Relaxed structures from a DFT study of gaseous BH2(SiH3); name: (silyl)borane

They can include metastable forms and fragments. An ion may have rearranged or come apart. Learned potentials proposed many of the starting structures.

The neutral form of BH2(SiH3) (1 B, 5 H and 1 Si atoms, singlet), relaxed in ωB97X-D3(BJ):
7
pbc="F F F"
B 0.222 0.935 0.717
H -0.368 1.967 0.589
H 0.978 0.844 1.639
Si -0.114 -0.62 -0.517
H 1.052 -1.532 -0.64
H -1.237 -1.389 0.093
H -0.533 -0.204 -1.881

The cation of BH2(SiH3) (1 B, 5 H and 1 Si atoms, charge +1, doublet), relaxed in ωB97X-D3(BJ):
7
pbc="F F F"
B -0.021 0.759 0.78
H -0.667 1.731 0.603
H 0.883 0.446 1.485
Si 0.168 -0.567 -0.777
H 1.033 -1.727 -0.547
H -0.828 -0.356 0.471
H -0.569 -0.288 -2.016

The anion of BH2(SiH3) (1 B, 5 H and 1 Si atoms, charge -1, doublet), relaxed in ωB97X-D3(BJ):
7
pbc="F F F"
B 0.005 0.859 0.898
H -0.702 1.839 0.811
H 0.619 0.675 1.927
Si 0.013 -0.491 -0.529
H 1.299 -1.271 -0.696
H -0.984 -1.644 -0.488
H -0.25 0.033 -1.924

The neutral form of BH(SiH3) (1 B, 4 H and 1 Si atoms, doublet), relaxed in ωB97X-D3(BJ):
6
pbc="F F F"
B 0.957 -0.556 -0.895
H 1.074 -1.477 -1.638
Si -0.292 0.336 0.359
H -1.734 0.004 0.19
H 0.142 -0.117 1.708
H -0.147 1.81 0.276

The cation of BH(SiH3) (1 B, 4 H and 1 Si atoms, charge +1, singlet), relaxed in ωB97X-D3(BJ):
6
pbc="F F F"
B 0.707 -0.651 -0.89
H 1.344 -1.241 -1.694
Si -0.388 0.358 0.489
H -1.766 -0.023 0.124
H 0.119 -0.203 1.757
H -0.016 1.76 0.214

The anion of BH(SiH3) (1 B, 4 H and 1 Si atoms, charge -1, triplet), relaxed in ωB97X-D3(BJ):
6
pbc="F F F"
B 0.89 -0.838 -0.835
H 0.799 -1.437 -1.873
Si -0.155 0.27 0.349
H -1.412 -0.318 0.974
H 0.593 0.742 1.571
H -0.714 1.581 -0.186
